Relaxed structures from a DFT study of gaseous CI; name: iodomethylidyne radical

They can include metastable forms and fragments. An ion may have rearranged or come apart. Learned potentials proposed many of the starting structures.

The neutral form of CI (1 C and 1 I atoms, doublet), relaxed in ωB97X-D3(BJ):
2
pbc="F F F"
C -0.792 0.082 0.616
I 0.792 -0.082 -0.616

The cation of CI (1 C and 1 I atoms, charge +1, singlet), relaxed in ωB97X-D3(BJ):
2
pbc="F F F"
C -0.753 0.097 0.559
I 0.753 -0.097 -0.559

The anion of CI (1 C and 1 I atoms, charge -1, triplet), relaxed in ωB97X-D3(BJ):
2
pbc="F F F"
C -0.898 0.056 0.662
I 0.898 -0.056 -0.662
